Relaxed surfaces of GeTb4Mn3O14 (R-3m)

Miller indices refer to the conventional cell with roughly a = 7.0 Å, c = 17.1 Å. A slab's termination, or an adsorbate's site, needn't be the most stable one. Unless it was free, the lattice is the bulk crystal's, which may come from another functional.

A (10-11) slab (2 Ge, 6 Mn, 28 O and 8 Tb atoms, net moment 18 μB), relaxed in r2SCAN+rVV10 with the first 18 atoms held:
44
Lattice="7.0004 0 0 -3.489 6.0689 0 0 0 25.4023" pbc="T T F"
Tb 0 2.025 10.993
Tb 3.5 2.025 10.993
Mn -1.745 5.06 10.993
Tb 1.756 5.06 10.993
O 1.751 3.037 11.709
O -1.747 3.424 11.983
O -3.156 5.876 11.989
O -0.328 5.877 11.983
O -0.333 1.824 13.416
O 3.839 1.829 13.413
O 1.765 5.448 13.416
Ge 0 0 13.855
Mn 3.5 0 13.855
Mn -1.745 3.034 13.855
Tb 1.756 3.034 13.855
O 1.747 0.621 14.294
O -0.328 4.24 14.296
O 3.844 4.245 14.294
O -1.709 3.443 7.648
O -0.325 5.834 7.648
O -3.148 5.872 7.619
Tb 5.229 1.025 7.922
Mn 1.738 0.947 8.15
Mn 3.557 4.09 8.15
Ge -0.082 4.098 8.241
O 0.34 2.258 8.348
O 1.723 4.648 8.348
O 3.177 2.212 8.351
O 1.75 0.658 10.03
O 5.257 1.009 10.05
O -0.299 4.223 10.028
O 3.813 4.224 10.03
O 3.818 0.173 15.663
O 6.691 0.179 15.678
O 5.264 2.673 15.663
O 1.761 3.031 16.008
Tb 1.752 0.943 16.673
Tb -0.047 4.078 16.664
Tb 3.567 4.08 16.673
Mn 5.272 1 16.871
O -0.344 1.817 17.598
O 3.87 1.811 17.576
O -1.737 5.055 17.553
O 1.765 5.461 17.598

A (11-20) slab (3 Ge, 9 Mn, 42 O and 12 Tb atoms, net moment 27 μB), relaxed in r2SCAN+rVV10:
66
Lattice="7.0004 0 0 -0.0223 9.9079 0 0 0 25.8973" pbc="T T F"
O 6.854 6.699 7.539
Tb 1.661 8.071 7.776
O 6.79 9.307 7.949
Mn 5.511 7.828 8.07
O 3.847 8.671 8.08
O 3.011 1.141 8.155
O 1.919 6.474 9.216
O 5.282 3.875 9.3
Tb 6.983 5.161 9.403
Mn 3.502 0.162 9.46
O 1.712 3.525 9.496
O 5.109 6.69 9.473
Ge 6.916 0.073 9.625
O 5.253 0.795 9.589
Tb 3.47 4.941 9.64
O 1.699 9.295 9.609
O 0.341 1.381 10.8
O 3.155 1.37 10.853
O 3.823 8.739 10.921
O 6.639 8.697 10.875
Tb 5.295 2.582 11.054
Mn 1.741 2.66 11.146
Tb 1.792 7.495 11.198
Mn 5.19 7.499 11.238
O 0.31 3.821 11.546
O 6.672 6.269 11.493
O 3.19 3.793 11.566
O 3.803 6.258 11.562
Tb 0.023 0.153 12.949
Tb 3.486 0.187 12.949
O 5.276 1.409 12.949
O 1.718 1.819 12.949
O 5.244 4.327 12.949
Mn -0.011 5.037 12.949
Ge 3.514 5.021 12.949
O 1.757 5.775 12.949
O 5.258 8.262 12.949
O 1.731 8.759 12.949
O 3.19 3.793 14.331
O 3.803 6.258 14.335
O 0.31 3.821 14.351
O 6.672 6.269 14.405
Tb 1.792 7.495 14.699
Mn 5.19 7.499 14.659
Tb 5.295 2.582 14.843
Mn 1.741 2.66 14.751
O 3.155 1.37 15.044
O 3.823 8.739 14.977
O 6.639 8.697 15.022
O 0.341 1.381 15.097
Ge 6.916 0.073 16.272
O 5.253 0.795 16.308
Tb 3.47 4.941 16.258
O 1.699 9.295 16.289
Mn 3.502 0.162 16.437
O 1.712 3.525 16.402
O 5.109 6.69 16.424
Tb 6.983 5.161 16.494
O 5.282 3.875 16.598
O 1.919 6.474 16.681
O 3.011 1.141 17.742
Mn 5.511 7.828 17.827
O 3.847 8.671 17.817
O 6.79 9.307 17.948
Tb 1.661 8.071 18.121
O 6.854 6.699 18.358

A (0001) slab (2 Ge, 6 Mn, 28 O and 8 Tb atoms, net moment 18 μB), relaxed in r2SCAN+rVV10 with the first 18 atoms held:
44
Lattice="7.0115 0 0 -3.5058 6.0722 0 0 0 25.3721" pbc="T T F"
Ge 0 0 10.985
Tb 3.506 0 10.985
Tb -1.753 3.036 10.985
Tb 1.753 3.036 10.985
O 3.506 2.024 11.696
O 0 1.63 11.971
O -2.094 5.257 11.971
O 2.094 5.257 11.971
O -1.417 3.23 13.401
O 1.417 3.23 13.401
O 0 5.684 13.401
Mn 0 2.024 13.841
Tb 3.506 2.024 13.841
Mn -1.753 5.06 13.841
Mn 1.753 5.06 13.841
O 1.417 0.818 14.281
O 5.595 0.818 14.281
O 3.506 4.436 14.281
O 0 1.607 7.652
O -2.114 5.269 7.652
O 2.114 5.269 7.652
Tb 0 4.048 7.946
Mn 1.688 0.975 8.187
Mn 5.324 0.975 8.187
Mn 3.506 4.123 8.187
O 3.506 0.386 8.4
O 2.087 2.843 8.4
O 4.925 2.843 8.4
O 1.426 0.823 10.021
O 5.586 0.823 10.021
O 3.506 4.426 10.021
O 0 4.048 10.059
O 0 2.423 15.632
O -1.407 4.861 15.632
O 1.407 4.861 15.632
O 3.506 2.024 15.96
Tb 1.718 0.992 16.701
Tb 5.294 0.992 16.701
Tb 3.506 4.089 16.701
Ge 0 4.048 16.761
O 0 0 17.511
O -1.47 3.199 17.532
O 1.47 3.199 17.532
O 0 5.746 17.532

A (21-31) slab (5 Ge, 15 Mn, 70 O and 20 Tb atoms, net moment 45 μB), relaxed in r2SCAN+rVV10 with the first 44 atoms held:
110
Lattice="7.0004 0 0 3.4667 15.2698 0 0 0 26.6268" pbc="T T F"
O 5.231 10.383 11.321
Mn 1.745 2.008 11.496
Tb 5.245 2.008 11.496
Mn 3.478 9.643 11.496
Ge 6.978 9.643 11.496
O 8.725 8.903 11.67
O 0.333 0.878 12.113
O 3.162 0.88 12.107
O 5.236 6.489 12.24
O 1.738 6.029 12.348
Tb 3.489 4.822 12.633
Tb 6.989 4.822 12.633
O 3.139 11.174 12.59
O 7.311 11.169 12.586
Tb 5.222 12.457 12.633
Mn 8.723 12.457 12.633
O 3.134 13.744 12.68
O 7.306 13.739 12.675
O 5.24 3.615 12.918
O 1.742 3.154 13.026
O 3.817 8.764 13.159
O 6.645 8.765 13.153
O 5.254 0.74 13.596
Ge 0 0 13.77
Mn 3.5 0 13.77
Tb 1.733 7.635 13.77
Mn 5.234 7.635 13.77
O 5.214 14.53 13.945
O 3.822 6.504 14.387
O 6.651 6.506 14.382
O 8.725 12.116 14.514
O 5.227 11.655 14.623
O 3.162 1.53 14.865
O 7.333 1.526 14.861
Mn 1.745 2.813 14.908
Tb 5.245 2.813 14.908
Tb 3.478 10.448 14.908
Tb 6.978 10.448 14.908
O 3.156 4.1 14.954
O 7.328 4.096 14.95
O 8.729 9.241 15.192
O 5.231 8.78 15.301
O 7.306 14.39 15.434
O 10.134 14.392 15.428
O 5.223 10.054 7.656
O 8.733 10.464 7.775
O 0.348 0.169 8.031
O 3.203 0.195 8.034
Tb 5.246 1.496 8.018
O 3.2 2.69 8.094
O 7.351 2.637 8.166
O 1.728 7.607 8.226
Mn 1.757 1.252 8.256
Tb 3.492 8.874 8.278
Tb 6.972 8.889 8.25
O 5.244 7.28 8.497
O 7.309 12.675 8.643
O 3.133 12.673 8.66
Mn 8.717 11.667 9.063
O 1.726 4.68 9.184
Tb 5.22 11.569 9.176
O 5.239 3.361 9.352
Ge 3.408 3.946 9.359
Mn 7.064 3.958 9.357
O 5.259 0.532 9.902
O 3.16 10.485 9.872
O 7.29 10.486 9.863
O 1.758 0.871 10.013
Tb 7.015 14.399 10.141
O 3.822 5.526 10.21
Tb 1.715 6.771 10.206
Tb 3.429 14.396 10.16
O 6.653 5.546 10.301
Mn 5.243 6.872 10.26
O 3.795 8.085 10.435
O 6.659 8.104 10.43
O 5.225 13.274 10.599
O 8.716 12.843 10.76
O 3.182 3.111 10.948
O 7.296 3.125 10.929
O 1.747 6.388 15.884
Tb 5.225 13.423 16.007
Ge 3.482 5.583 16.054
Mn 6.994 5.599 16.069
Mn 8.724 13.406 16.079
O 5.246 4.883 16.218
O 1.75 2.384 16.728
O 3.227 12.202 16.71
O 7.208 12.193 16.655
O 5.251 2.141 16.961
Mn 5.198 8.327 17.008
O 3.867 7.133 17.094
O 6.602 7.161 17.109
Tb 8.751 8.219 17.168
Tb 3.49 0.819 17.279
Tb 7.013 0.822 17.288
O 3.742 9.561 17.315
O 6.747 9.597 17.274
O 8.718 14.55 17.533
O 5.217 14.851 17.587
O 3.136 4.713 17.651
O 7.376 4.727 17.655
Mn 1.76 3.451 18.149
Ge 6.965 11.178 18.079
Tb 5.261 3.8 18.245
Mn 3.454 11.275 18.236
O 8.61 10.918 18.742
O 5.346 11.582 18.666
O 3.207 2.517 18.831
O 7.292 2.529 18.825
